Relaxed point defects in AsP3B4 (I-42m)

Each is one defect in a periodic cell, named by the atoms that it adds and removes. Nearby atoms may have rearranged, and its site needn't be the most stable one. Unless it was free, the lattice is the bulk crystal's, which may come from another functional.

One P vacancy (As10B40P29, charge -3), loosely relaxed in r2SCAN:
79
Lattice="4.5971 0 9.1902 -9.1942 4.5971 0 -4.5971 -9.1942 0" pbc="T T T"
P -6.9 -6.903 0.004
As -4.602 -4.613 0.007
P -2.302 -2.361 0.002
P -6.889 -2.301 0.008
As -4.586 -0.002 0.057
P -6.925 2.335 0.052
B -12.55 -3.367 1.067
B -1.22 -1.245 1.101
B -10.389 -5.772 1.202
B -5.784 -5.835 1.204
B -7.994 -3.414 1.184
B -3.411 -3.432 1.199
B -10.386 -1.189 1.169
B -5.793 -1.193 1.215
B -8.021 1.21 1.202
B -3.368 1.19 1.232
P -11.511 -4.542 2.241
P -4.531 -6.979 2.275
P -6.888 -4.621 2.313
P -2.299 -4.612 2.313
P -9.202 -2.308 2.295
P -4.579 -2.301 2.322
P -0.042 -2.27 2.253
P -2.205 -0.053 2.295
P -6.904 0.018 2.314
P -4.588 2.307 2.319
B 0.718 -0.699 3.165
B -0.548 0.569 3.171
B -3.485 -5.738 3.416
B -10.324 -3.485 3.401
B -5.696 -3.506 3.425
B -1.118 -3.467 3.395
B -8.102 -1.097 3.417
B -3.467 -1.092 3.42
B -5.736 1.152 3.431
B -8.085 -5.712 3.454
As -2.39 -6.999 4.629
P -9.216 -4.6 4.59
P -4.574 -4.61 4.598
P -0.023 -4.581 4.585
As -6.897 -2.304 4.59
As -2.188 -2.198 4.622
P -4.588 0.031 4.592
As -2.221 2.229 4.577
As -7.024 2.431 4.553
B -5.703 -5.715 5.785
B -1.136 -5.707 5.752
B -8.108 -3.494 5.767
B -3.458 -3.466 5.751
B 1.084 -3.454 5.762
B -5.695 -1.095 5.755
B -3.484 1.122 5.793
B -5.744 3.505 5.781
B -0.681 -0.648 6.017
B 0.586 0.612 6.016
P -6.901 0.019 6.85
P -4.657 -6.953 6.927
P -0.023 -6.89 6.87
P -6.89 -4.602 6.872
P -2.298 -4.597 6.877
P -4.568 -2.293 6.865
P 0.024 -2.25 6.928
P 2.22 -0.05 6.914
P -2.26 0.058 6.94
P -4.607 2.305 6.871
B -1.237 -8 7.977
B -3.409 -5.817 7.989
B -5.771 -3.393 7.975
B -1.198 -3.397 8.008
B -8.005 -1.178 7.975
B -3.382 -1.189 8
B -5.796 1.182 7.992
B -3.415 3.411 7.993
B 1.211 -1.244 8.095
B -1.237 1.238 8.121
As -9.211 -4.596 9.14
P -6.863 -2.271 9.122
As -4.596 -4.604 9.176
As -4.589 0.007 9.181

One P vacancy (As10B40P29, charge -1), loosely relaxed in r2SCAN:
79
Lattice="4.5971 0 9.1902 -9.1942 4.5971 0 -4.5971 -9.1942 0" pbc="T T T"
P -6.896 -2.305 0.019
As -9.188 0.008 -0.001
As -4.597 -0.009 0.036
P -6.919 2.324 0.038
B -12.567 -3.37 1.084
B -1.218 -1.227 1.111
B -10.402 -5.773 1.196
B -5.784 -5.807 1.172
B -8.008 -3.417 1.194
B -3.402 -3.431 1.194
B -10.384 -1.188 1.173
B -5.791 -1.194 1.213
B -8.019 1.217 1.196
B -3.399 1.195 1.189
P -4.556 -6.932 2.241
P -11.532 -4.554 2.257
P -6.879 -4.62 2.303
P -2.297 -4.609 2.319
P -9.212 -2.307 2.309
P -4.574 -2.302 2.318
P -0.039 -2.25 2.267
P -6.912 0.018 2.312
P -2.254 -0.026 2.252
P -4.597 2.304 2.303
B 0.774 -0.76 3.264
B -0.773 0.791 3.262
B -8.031 -5.765 3.43
B -3.489 -5.748 3.417
B -10.327 -3.515 3.422
B -5.69 -3.502 3.425
B -1.112 -3.447 3.417
B -8.105 -1.101 3.423
B -3.464 -1.072 3.416
B -5.761 1.17 3.427
As -2.442 -7.057 4.637
P -9.187 -4.637 4.595
P -4.551 -4.593 4.593
P -0.043 -4.604 4.589
As -6.894 -2.302 4.589
As -2.155 -2.134 4.627
P -4.6 0.041 4.588
As -2.131 2.153 4.556
As -7.055 2.441 4.555
B -1.171 -5.755 5.762
B -5.668 -5.737 5.771
B -8.093 -3.505 5.763
B 1.071 -3.463 5.766
B -3.421 -3.43 5.762
B -5.696 -1.095 5.755
B -3.445 1.103 5.774
B -5.749 3.487 5.773
B -0.754 -0.758 5.931
B 0.72 0.714 5.938
P -4.633 -6.948 6.944
P -0.019 -6.908 6.873
P -6.884 -4.615 6.867
P -2.299 -4.598 6.89
P -4.568 -2.283 6.875
P 0.02 -2.267 6.937
P -6.898 0.017 6.853
P -2.253 0.036 6.943
P 2.243 -0.049 6.93
P -4.592 2.298 6.863
B -1.226 -8.001 7.994
B -3.411 -5.801 8.009
B -5.768 -3.399 7.976
B -1.195 -3.401 8.022
B -8.006 -1.178 7.972
B -3.385 -1.187 8.021
B -5.784 1.178 7.988
B -3.409 3.408 7.996
B 1.207 -1.242 8.086
B -1.231 1.225 8.103
P -6.875 -2.275 9.128
P -2.303 -6.894 9.186
As -9.206 -4.595 9.151
As -4.606 -4.599 9.186
As 0.004 -4.605 9.186
P 2.304 -2.35 9.189

One P vacancy (As10B40P29, charge -2, atomic moments summing to 0.4 μB), loosely relaxed in r2SCAN:
79
Lattice="4.5971 0 9.1902 -9.1942 4.5971 0 -4.5971 -9.1942 0" pbc="T T T"
P -6.901 -6.898 -0.001
As -4.597 -4.612 0.005
P -2.3 -2.357 -0.001
P -6.891 -2.306 0.017
As -4.591 -0.006 0.049
P -6.923 2.33 0.046
B -12.556 -3.363 1.069
B -1.22 -1.237 1.101
B -10.397 -5.772 1.199
B -5.784 -5.824 1.19
B -8 -3.418 1.191
B -3.406 -3.432 1.198
B -10.382 -1.186 1.172
B -5.79 -1.194 1.216
B -8.019 1.217 1.202
B -3.382 1.193 1.212
P -11.522 -4.543 2.245
P -4.538 -6.955 2.256
P -6.883 -4.623 2.31
P -2.294 -4.607 2.317
P -9.205 -2.307 2.302
P -4.574 -2.302 2.322
P -0.04 -2.255 2.258
P -6.906 0.018 2.314
P -2.226 -0.041 2.271
P -4.592 2.306 2.311
B 0.723 -0.698 3.206
B -0.627 0.653 3.208
B -8.059 -5.739 3.444
B -3.482 -5.739 3.415
B -10.324 -3.497 3.409
B -5.692 -3.504 3.426
B -1.109 -3.452 3.407
B -8.101 -1.098 3.421
B -3.463 -1.077 3.419
B -5.749 1.163 3.429
As -2.413 -7.024 4.631
P -9.203 -4.618 4.592
P -4.558 -4.6 4.596
P -0.03 -4.59 4.588
As -6.894 -2.303 4.591
As -2.16 -2.153 4.626
P -4.594 0.038 4.591
As -2.173 2.19 4.571
As -7.043 2.44 4.553
B -5.684 -5.722 5.781
B -1.15 -5.728 5.755
B -8.101 -3.499 5.765
B 1.078 -3.457 5.766
B -3.431 -3.443 5.758
B -5.694 -1.094 5.756
B -3.467 1.115 5.788
B -5.748 3.496 5.776
B -0.735 -0.718 5.97
B 0.619 0.629 5.975
P -4.65 -6.959 6.931
P -0.021 -6.898 6.87
P -6.887 -4.607 6.87
P -2.297 -4.6 6.885
P -4.566 -2.289 6.87
P 0.018 -2.266 6.938
P 2.223 -0.054 6.917
P -6.899 0.019 6.851
P -2.265 0.046 6.949
P -4.601 2.303 6.87
B -1.238 -7.999 7.98
B -3.412 -5.815 7.995
B -5.767 -3.395 7.976
B -1.197 -3.405 8.02
B -8.005 -1.177 7.972
B -3.385 -1.191 8.015
B -5.791 1.179 7.992
B -3.413 3.411 7.995
B 1.205 -1.246 8.091
B -1.236 1.23 8.114
As -9.211 -4.592 9.141
P -6.865 -2.27 9.122
As -4.601 -4.604 9.18
As -4.587 0.01 9.188

One As vacancy (As9B40P30, charge -1, atomic moments summing to 0.9 μB), relaxed in r2SCAN:
79
Lattice="4.5971 0 9.1902 -9.1942 4.5971 0 -4.5971 -9.1942 0" pbc="T T T"
P -6.92 2.328 0.008
B -10.387 -5.787 1.181
B -5.785 -5.808 1.173
B -12.516 -3.355 1.228
B -7.998 -3.411 1.174
B -3.405 -3.412 1.168
B -1.245 -1.273 1.231
B -10.378 -1.191 1.169
B -5.787 -1.193 1.175
B -8.001 1.2 1.18
B -3.395 1.187 1.174
P -4.586 -6.924 2.268
P -11.497 -4.591 2.281
P -6.888 -4.609 2.29
P -2.29 -4.6 2.291
P -9.19 -2.304 2.291
P -4.589 -2.3 2.291
P -6.892 0.001 2.291
P -2.269 -0.004 2.268
P -9.195 2.31 2.28
P -4.589 2.298 2.288
B -8.085 -5.706 3.417
B -3.493 -5.714 3.407
B -10.294 -3.499 3.421
B -5.702 -3.494 3.412
B -1.094 -3.492 3.416
B -8.086 -1.107 3.414
B -3.477 -1.098 3.407
B 1.105 -1.102 3.405
B -5.701 1.108 3.413
B -1.103 1.103 3.405
As -2.294 -6.898 4.592
P -9.187 -4.601 4.596
P -4.601 -4.602 4.595
As -6.893 -2.304 4.592
As -2.293 -2.299 4.59
P -9.188 -0.001 4.589
P -4.592 0.007 4.593
P 0.002 0 4.583
As -6.893 2.303 4.585
As -2.293 2.295 4.593
B -3.496 -8.093 5.767
B -5.712 -5.699 5.78
B -1.095 -5.704 5.769
B -8.087 -3.491 5.777
B -3.488 -3.492 5.772
B 1.11 -3.489 5.77
B -5.702 -1.108 5.769
B -1.104 -1.104 5.77
B -3.496 1.115 5.78
B -5.709 3.493 5.772
P -4.597 -6.896 6.892
P -6.922 -4.59 6.919
P -2.29 -4.602 6.889
P -9.194 -2.317 6.898
P -4.595 -2.302 6.891
P 0.009 -2.295 6.892
P -6.893 -0.004 6.889
P -2.298 0.007 6.892
P 2.315 0.007 6.894
P -4.607 2.327 6.916
B -1.243 -7.952 7.925
B -3.396 -5.797 8.015
B -5.793 -3.402 8.011
B -1.187 -3.406 8.009
B -8.001 -1.202 8.009
B -3.404 -1.191 8.009
B 1.202 -1.188 8.01
B -5.793 1.196 8.01
B -1.202 1.205 8.019
B -3.39 3.389 7.992
P -2.27 -6.926 9.182
As -4.595 -4.601 9.186
As 0.003 -4.61 9.186
P -6.898 -2.311 9.189
P -2.294 -2.301 9.184
P 2.312 -2.291 9.188
As -4.588 0.006 9.186
As 0.004 0.003 9.187

One As vacancy (As9B40P30, charge -2, atomic moments summing to 0.5 μB), loosely relaxed in r2SCAN:
79
Lattice="4.5971 0 9.1902 -9.1942 4.5971 0 -4.5971 -9.1942 0" pbc="T T T"
P -6.877 -6.921 0
As -9.196 -4.603 -0.001
As -4.593 -4.612 0.004
P -11.51 -2.323 0.003
P -2.26 -2.276 0.007
B -3.364 -7.952 1.224
B -10.401 -5.789 1.179
B -5.789 -5.808 1.181
B -7.999 -3.411 1.177
B -3.392 -3.404 1.158
B -10.383 -1.197 1.161
B -5.788 -1.194 1.18
B -1.231 -1.234 1.225
B -7.999 1.216 1.179
B -3.397 1.179 1.181
P -4.584 -6.924 2.271
P -11.522 -4.586 2.266
P -6.889 -4.609 2.292
P -2.285 -4.597 2.285
P -9.194 -2.304 2.29
P -4.581 -2.299 2.287
P -0.015 -2.266 2.263
P -6.896 0.008 2.288
P -2.263 -0.016 2.269
P -4.596 2.298 2.287
B -8.085 -5.71 3.418
B -3.495 -5.701 3.401
B -10.3 -3.509 3.41
B -5.699 -3.491 3.41
B -1.08 -3.491 3.406
B -8.086 -1.106 3.414
B -3.489 -1.09 3.41
B 1.103 -1.106 3.401
B -5.703 1.106 3.417
B -1.106 1.106 3.408
As -2.297 -6.898 4.583
P -9.188 -4.602 4.594
P -4.586 -4.598 4.588
As -6.895 -2.306 4.597
As -2.29 -2.297 4.58
P -9.191 -0.006 4.593
P -4.596 -0.002 4.597
P 0.004 -0.002 4.583
As -6.895 2.308 4.591
As -2.29 2.292 4.599
B -3.489 -8.095 5.771
B -5.701 -5.688 5.773
B -1.095 -5.714 5.773
B -8.085 -3.504 5.782
B -3.487 -3.484 5.771
B 1.11 -3.494 5.773
B -5.71 -1.107 5.778
B -1.105 -1.104 5.771
B -3.506 1.109 5.778
B -5.695 3.486 5.777
P -4.598 -6.898 6.891
P -6.915 -4.609 6.918
P -2.291 -4.6 6.888
P -9.191 -2.321 6.904
P -4.596 -2.299 6.896
P 0.011 -2.297 6.892
P -6.895 -0.003 6.9
P -2.296 0.008 6.891
P 2.321 -0.005 6.902
P -4.582 2.326 6.92
B -1.254 -7.937 7.933
B -3.398 -5.795 8.017
B -5.799 -3.406 8.012
B -1.187 -3.408 8.013
B -8.002 -1.205 8.014
B -3.405 -1.187 8.013
B 1.211 -1.199 8.017
B -5.788 1.205 8.007
B -1.197 1.2 8.029
B -3.367 3.368 7.96
P -2.295 -2.3 9.186
As -4.588 0.014 9.189
As 0.011 -0.007 9.186
P -2.325 2.33 9.175

One B vacancy (As10B39P30, charge -3), relaxed in r2SCAN:
79
Lattice="4.5971 0 9.1902 -9.1942 4.5971 0 -4.5971 -9.1942 0" pbc="T T T"
As -4.601 -4.626 0.002
P -11.524 -2.349 0.01
P -2.301 -2.302 0.006
As -9.199 0.003 0.012
As -13.71 -4.526 0.079
B -1.187 -1.195 1.149
B -10.375 -5.796 1.201
B -5.809 -5.789 1.207
B -8.022 -3.395 1.184
B -3.418 -3.419 1.171
B -10.411 -1.208 1.156
B -5.792 -1.193 1.179
B -7.994 1.205 1.17
B -3.392 1.18 1.182
P -4.595 -6.899 2.277
P -11.497 -4.578 2.257
P -6.91 -4.59 2.29
P -2.307 -4.613 2.291
P -9.216 -2.296 2.294
P -4.596 -2.304 2.292
P -6.895 0.004 2.294
P -2.277 -0.01 2.287
P -9.187 2.311 2.283
P -4.583 2.288 2.287
B -8.092 -5.704 3.422
B -3.524 -5.7 3.417
B -10.302 -3.519 3.415
B -5.711 -3.492 3.417
B -1.1 -3.494 3.396
B -8.093 -1.108 3.411
B -3.489 -1.104 3.407
B 1.132 -1.094 3.401
B -5.703 1.109 3.417
B -1.115 1.129 3.412
As -2.302 -6.899 4.576
P -9.191 -4.594 4.6
P -4.592 -4.593 4.597
As -6.898 -2.302 4.597
As -2.289 -2.303 4.581
P -9.193 -0.001 4.59
P -4.597 -0.003 4.592
P 0.001 0.008 4.571
As -6.907 2.306 4.588
As -2.306 2.287 4.6
B -3.495 -8.093 5.764
B -5.711 -5.701 5.773
B -1.104 -5.716 5.771
B -8.083 -3.503 5.787
B -3.485 -3.48 5.773
B 1.115 -3.494 5.773
B -5.705 -1.107 5.775
B -1.104 -1.102 5.764
B -3.513 1.105 5.785
B -5.707 3.488 5.776
P -4.594 -6.896 6.886
P -6.889 -4.6 6.906
P -2.292 -4.6 6.889
P -9.19 -2.308 6.904
P -4.585 -2.302 6.888
P 0.002 -2.302 6.888
P -6.904 -0.002 6.894
P -2.3 0.002 6.889
P 2.304 0.008 6.894
P -4.598 2.3 6.903
B -1.185 -8.03 8.023
B -3.402 -5.792 8.018
B -5.785 -3.382 8.007
B -1.19 -3.408 8.018
B -7.973 -1.205 8.013
B -3.41 -1.186 8.015
B 1.193 -1.196 8.01
B -5.799 1.194 8.016
B -1.195 1.197 8.014
B -3.428 3.412 8.018
P -2.286 -6.904 9.188
As -4.605 -4.596 9.187
P -2.303 -2.3 9.189
As 0.003 -0.001 9.188
P -2.292 2.315 9.187

One B vacancy (As10B39P30, charge -2, atomic moments summing to 0.6 μB), relaxed in r2SCAN:
79
Lattice="4.5971 0 9.1902 -9.1942 4.5971 0 -4.5971 -9.1942 0" pbc="T T T"
P -2.292 -2.292 0.005
As -9.202 -0.01 0.006
P -6.882 2.315 0.007
As -4.557 -9.077 0.09
B -10.365 -5.8 1.204
B -5.82 -5.784 1.189
B -8.021 -3.398 1.18
B -3.41 -3.407 1.175
B -10.415 -1.22 1.155
B -5.791 -1.194 1.178
B -1.177 -1.181 1.174
B -7.994 1.196 1.17
B -3.396 1.18 1.181
P -4.667 -6.939 2.263
P -11.488 -4.598 2.276
P -6.913 -4.589 2.292
P -2.309 -4.622 2.283
P -9.215 -2.301 2.294
P -4.601 -2.305 2.297
P -6.893 0.001 2.296
P -2.298 -0.016 2.299
P -9.18 2.302 2.289
P -4.58 2.288 2.292
B -8.09 -5.705 3.424
B -3.515 -5.746 3.379
B -10.296 -3.52 3.42
B -5.713 -3.497 3.416
B -1.102 -3.5 3.395
B -8.092 -1.109 3.411
B -3.498 -1.108 3.42
B 1.139 -1.108 3.416
B -5.699 1.108 3.42
B -1.132 1.104 3.427
As -2.3 -6.906 4.574
P -9.187 -4.593 4.603
P -4.595 -4.617 4.574
As -6.897 -2.299 4.598
As -2.289 -2.309 4.579
P -9.192 -0.001 4.588
P -4.597 0.006 4.604
P 0.007 -0.006 4.581
As -6.896 2.299 4.598
As -2.309 2.294 4.606
B -3.492 -8.092 5.768
B -5.709 -5.705 5.768
B -1.11 -5.711 5.763
B -8.082 -3.496 5.786
B -3.482 -3.496 5.753
B 1.118 -3.493 5.772
B -5.703 -1.104 5.776
B -1.104 -1.109 5.766
B -3.501 1.121 5.797
B -5.7 3.493 5.783
P -4.596 -6.895 6.883
P 0.003 -6.89 6.893
P -6.88 -4.586 6.901
P -2.297 -4.601 6.884
P -4.578 -2.306 6.873
P 0.004 -2.305 6.89
P -6.899 0.005 6.891
P -2.294 0.002 6.891
P 2.306 0.006 6.895
P -4.592 2.329 6.928
B -1.191 -8 8.019
B -3.415 -5.785 8.01
B -5.77 -3.377 7.993
B -1.192 -3.408 8.015
B -7.976 -1.191 8.003
B -3.404 -1.19 8.008
B 1.196 -1.193 8.011
B -5.789 1.201 8.019
B -1.192 1.199 8.013
B -3.396 3.454 8.055
P -2.307 -6.89 9.18
As -4.607 -4.592 9.186
As 0 -4.614 9.188
P -6.927 -2.352 9.164
P -2.303 -2.301 9.188
As 0.002 -0.002 9.188

One interstitial P atom (As10B40P31, charge +1), loosely relaxed in r2SCAN:
81
Lattice="4.5971 0 9.1902 -9.1942 4.5971 0 -4.5971 -9.1942 0" pbc="T T T"
As -4.573 -4.59 0.023
As -9.219 -0.009 0.037
B -3.611 -3.131 1.112
B -10.242 -1.495 1.1
B -10.362 -5.776 1.169
B -5.765 -5.823 1.182
B -7.913 -3.471 1.155
B -12.583 -3.437 1.16
B -5.857 -1.109 1.163
B -1.181 -1.143 1.169
B -8.013 1.246 1.19
B -3.406 1.204 1.162
P -2.008 -3.566 1.955
P -4.674 -7.031 2.279
P -11.42 -4.561 2.287
P -6.851 -4.64 2.287
P -9.052 -2.409 2.288
P -4.719 -2.177 2.303
P -2.338 -0.012 2.282
P -6.916 0.062 2.287
P -4.583 2.309 2.283
P -9.066 2.467 2.314
P -2.271 -5.439 2.391
B -8.067 -5.713 3.408
B -10.227 -3.503 3.412
B -5.712 -3.482 3.392
B -8.074 -1.087 3.387
B -3.535 -1.073 3.415
B 1.204 -1 3.426
B -1.16 1.034 3.407
B -5.701 1.136 3.407
B -3.683 -5.909 3.466
B -0.947 -3.189 3.512
As -2.237 -6.934 4.627
P -9.158 -4.611 4.598
P -4.594 -4.588 4.567
As -6.891 -2.288 4.589
As -2.314 -2.216 4.629
P -9.179 0.043 4.56
P -4.607 0.031 4.595
P 0.009 0.011 4.592
As -6.871 2.326 4.588
As -2.292 2.279 4.579
B -5.703 -5.71 5.74
B -3.506 -8.087 5.781
B -1.093 -5.655 5.754
B -8.075 -3.481 5.77
B -3.467 -3.489 5.75
B 1.125 -3.47 5.762
B -5.7 -1.097 5.764
B -1.104 -1.066 5.798
B -3.49 1.116 5.776
B -5.686 3.496 5.776
P -4.588 -6.875 6.88
P -6.882 -4.618 6.853
P -2.283 -4.578 6.883
P -9.172 -2.268 6.884
P -4.589 -2.296 6.87
P 0.009 -2.283 6.878
P -6.884 0.011 6.881
P -2.293 0.029 6.902
P 2.323 0.031 6.868
P -4.586 2.298 6.895
B -1.177 -7.974 7.995
B -3.384 -5.785 7.992
B -5.767 -3.455 7.954
B -1.171 -3.392 8.011
B -7.962 -1.176 8.022
B -3.399 -1.187 8.006
B 1.173 -1.121 7.96
B -5.799 1.195 8.01
B -1.199 1.228 8.006
B -3.396 3.407 7.995
P -6.869 -2.391 9.115
P 2.299 -2.206 9.104
P -2.285 -6.89 9.171
As -9.178 -4.589 9.155
As -4.565 -4.608 9.166
P -2.286 -2.288 9.178
As -0.015 0.036 9.173
P -2.293 2.324 9.185

One interstitial P atom (As10B40P31, charge -1), loosely relaxed in r2SCAN:
81
Lattice="4.5971 0 9.1902 -9.1942 4.5971 0 -4.5971 -9.1942 0" pbc="T T T"
P -11.523 -2.307 0.022
As -0.042 -0.079 0.08
As -9.191 0.053 0.064
B -1.57 -1.093 1.093
B -7.68 1.076 1.1
B -3.434 -8.012 1.217
B -10.369 -5.753 1.178
B -5.835 -5.815 1.18
B -3.47 -3.456 1.168
B -7.998 -3.394 1.172
B -10.407 -1.2 1.205
B -5.755 -1.246 1.169
B -3.49 1.232 1.173
P -0.93 -2.651 1.983
P -8.285 2.647 2
P -4.666 -6.944 2.301
P -2.427 -4.704 2.318
P -6.916 -4.605 2.297
P -11.397 -4.502 2.329
P -9.158 -2.265 2.291
P -4.614 -2.341 2.29
P -6.785 -0.06 2.305
P -2.45 0.047 2.303
P -4.626 2.33 2.302
B -3.597 -5.778 3.421
B -8.099 -5.703 3.425
B -5.736 -3.503 3.419
B -10.223 -3.424 3.418
B -8.075 -1.071 3.396
B -3.566 -1.12 3.43
B -5.685 1.109 3.441
B -1.163 1.057 3.394
B -1.372 -3.605 3.531
B -7.858 3.595 3.55
As -2.301 -6.901 4.572
P -9.184 -4.592 4.608
P -4.643 -4.615 4.602
P -0.026 -4.577 4.558
As -6.918 -2.293 4.602
As -2.41 -2.306 4.643
P -4.622 -0.008 4.621
P -0.008 -0.037 4.558
As -2.317 2.275 4.601
As -6.836 2.295 4.667
B -3.484 -8.1 5.736
B -1.151 -1.13 5.731
B -5.733 -5.717 5.78
B -1.118 -5.703 5.763
B -8.097 -3.496 5.793
B -3.577 -3.501 5.815
B 1.074 -3.484 5.76
B -5.74 -1.107 5.794
B -3.507 1.092 5.787
B -5.666 3.487 5.819
P -4.565 -6.906 6.841
P -0.064 -2.306 6.84
P -0.028 -6.913 6.903
P -6.918 -4.612 6.919
P -2.325 -4.601 6.879
P -4.643 -2.302 6.923
P -6.926 -0.002 6.903
P -2.303 -0.009 6.872
P 2.287 -0.014 6.882
P -4.585 2.292 6.92
B 1.103 -1.208 7.922
B -1.14 1.183 7.925
B -1.213 -8.027 8.033
B -3.415 -5.798 7.996
B -5.824 -3.405 8.04
B -1.227 -3.411 7.993
B -8.033 -1.203 8.021
B -3.429 -1.183 8.015
B -5.818 1.212 8.025
B -3.406 3.368 8.047
P 2.144 -2.297 9.097
P -2.177 2.277 9.107
P -2.332 -6.912 9.185
As -4.586 -4.584 9.182
As -0.057 -4.627 9.18
P -2.306 -2.297 9.176
As -0.017 -0.012 9.156

One interstitial P atom (As10B40P31, charge +2, atomic moments summing to 0.5 μB), loosely relaxed in r2SCAN:
81
Lattice="4.5971 0 9.1902 -9.1942 4.5971 0 -4.5971 -9.1942 0" pbc="T T T"
P -6.88 -2.311 0.005
B -5.746 -5.941 1.169
B -10.373 -5.816 1.173
B -12.561 -3.461 1.165
B -8.054 -3.388 1.152
B -3.334 -3.394 1.195
B -10.37 -1.201 1.165
B -5.8 -1.157 1.17
B -1.175 -1.199 1.182
B -8 1.191 1.176
B -3.394 1.177 1.179
P -4.979 -4.337 1.922
P -4.532 -7.008 2.315
P -11.462 -4.628 2.294
P -7.111 -4.583 2.326
P -2.224 -4.619 2.316
P -9.207 -2.299 2.299
P -4.571 -2.119 2.319
P -6.903 0.007 2.297
P -2.262 0.005 2.287
P -9.175 2.297 2.295
P -4.604 2.259 2.284
B -3.474 -5.719 3.42
B -10.293 -3.509 3.415
B -1.073 -3.487 3.425
B -8.091 -1.107 3.407
B 1.123 -1.115 3.415
B -3.434 -1.049 3.446
B -5.703 1.089 3.417
B -1.088 1.075 3.427
B -8.137 -5.77 3.45
B -5.694 -3.461 3.52
As -2.277 -6.92 4.602
P -9.205 -4.619 4.601
As -6.924 -2.271 4.629
As -2.28 -2.307 4.593
P -9.178 -0.007 4.596
P -4.577 0.014 4.598
P 0.023 -0.017 4.597
As -6.883 2.288 4.589
As -2.275 2.279 4.596
P -4.57 -4.621 4.663
B -3.48 -8.102 5.779
B -5.703 -5.723 5.793
B -1.089 -5.719 5.766
B -8.09 -3.536 5.767
B -3.474 -3.489 5.785
B 1.127 -3.502 5.767
B -5.659 -1.103 5.769
B -1.097 -1.11 5.764
B -3.477 1.104 5.782
B -5.705 3.471 5.782
P -4.584 -6.914 6.893
P -6.889 -4.615 6.892
P -2.291 -4.611 6.868
P -9.186 -2.344 6.858
P -4.576 -2.306 6.896
P 0.019 -2.292 6.863
P -6.842 -0.002 6.856
P -2.279 -0.009 6.888
P 2.308 -0.014 6.89
P -4.58 2.291 6.891
B -7.921 -1.273 7.919
B -1.171 -8.023 8.004
B -3.396 -5.788 8.001
B -5.78 -3.417 7.999
B -1.212 -3.382 7.95
B -3.388 -1.198 8.012
B 1.195 -1.199 8.006
B -5.768 1.173 8.007
B -1.188 1.187 8.01
B -3.396 3.39 8.01
As 0.062 -4.613 8.906
P -2.307 -6.925 9.154
As -4.605 -4.618 9.17
P -6.87 -2.326 9.186
P 2.328 -2.289 9.163
As -4.577 -0.011 9.189
As 0.013 0.002 9.175
P -2.291 2.286 9.185
As -4.58 4.575 9.182

One interstitial As atom (As11B40P30, charge +1), loosely relaxed in r2SCAN:
81
Lattice="4.5971 0 9.1902 -9.1942 4.5971 0 -4.5971 -9.1942 0" pbc="T T T"
As -9.182 -4.598 0.005
P -11.456 -2.309 0.007
P -6.912 -2.263 0.004
P -2.234 -2.221 0.002
As -9.188 0.026 0.006
As -4.611 -0.019 0.004
B -5.623 -6.558 1.061
B -12.428 -3.571 1.144
B -8.149 -3.253 1.146
B -10.323 -5.842 1.177
B -3.342 -3.291 1.169
B -5.808 -1.179 1.192
B -1.139 -1.16 1.19
B -10.43 -1.121 1.18
B -3.413 1.127 1.198
B -7.991 1.203 1.184
As -5.422 -4.892 1.861
P -4.392 -7.214 2.289
P -11.388 -4.682 2.302
P -2.311 -4.543 2.288
P -9.273 -2.198 2.3
P -4.596 -2.228 2.319
P -6.895 0.015 2.305
P -2.273 -0.02 2.305
P -9.169 2.31 2.302
P -4.562 2.27 2.288
P -7.301 -4.216 2.544
B -3.521 -5.693 3.373
B -10.294 -3.482 3.423
B -1.106 -3.465 3.421
B -8.104 -1.059 3.436
B -3.475 -1.082 3.436
B 1.14 -1.117 3.424
B -5.687 1.099 3.416
B -1.088 1.051 3.435
B -8.149 -5.697 3.455
B -5.752 -3.319 3.569
As -6.849 -6.858 4.568
As -2.29 -6.879 4.596
P -9.221 -4.591 4.638
P -4.605 -4.562 4.625
P -0.007 -4.569 4.604
As -2.291 -2.289 4.602
P -4.573 0.022 4.6
P 0.027 -0.016 4.61
As -6.877 2.28 4.594
As -6.919 -2.173 4.713
B -3.479 -8.079 5.773
B -5.688 -5.681 5.788
B -1.098 -5.692 5.78
B -8.088 -3.485 5.797
B -3.48 -3.475 5.79
B 1.112 -3.482 5.788
B -1.1 -1.095 5.772
B -5.67 -1.032 5.832
B -3.46 1.131 5.751
B -5.716 3.47 5.778
P -4.58 -6.887 6.898
P -0.009 -6.91 6.887
P -6.883 -4.587 6.898
P -2.29 -4.593 6.895
P -4.577 -2.276 6.903
P 0.008 -2.268 6.882
P -6.861 0.037 6.915
P -2.278 0.022 6.88
P 2.3 -0.033 6.857
P -4.57 2.302 6.878
B -1.174 -8.086 7.948
B -3.373 -5.781 8.03
B -5.764 -3.396 8.007
B -1.224 -3.355 7.979
B -7.972 -1.238 7.988
B -3.398 -1.157 8.009
B 1.199 -1.177 8.016
B -5.77 1.23 8.03
B -1.176 1.196 8.013
B -3.374 3.384 7.997
As 0.153 -4.427 8.999
P -2.339 -7.065 9.095
As -9.135 -4.63 9.165
P -2.272 2.289 9.187
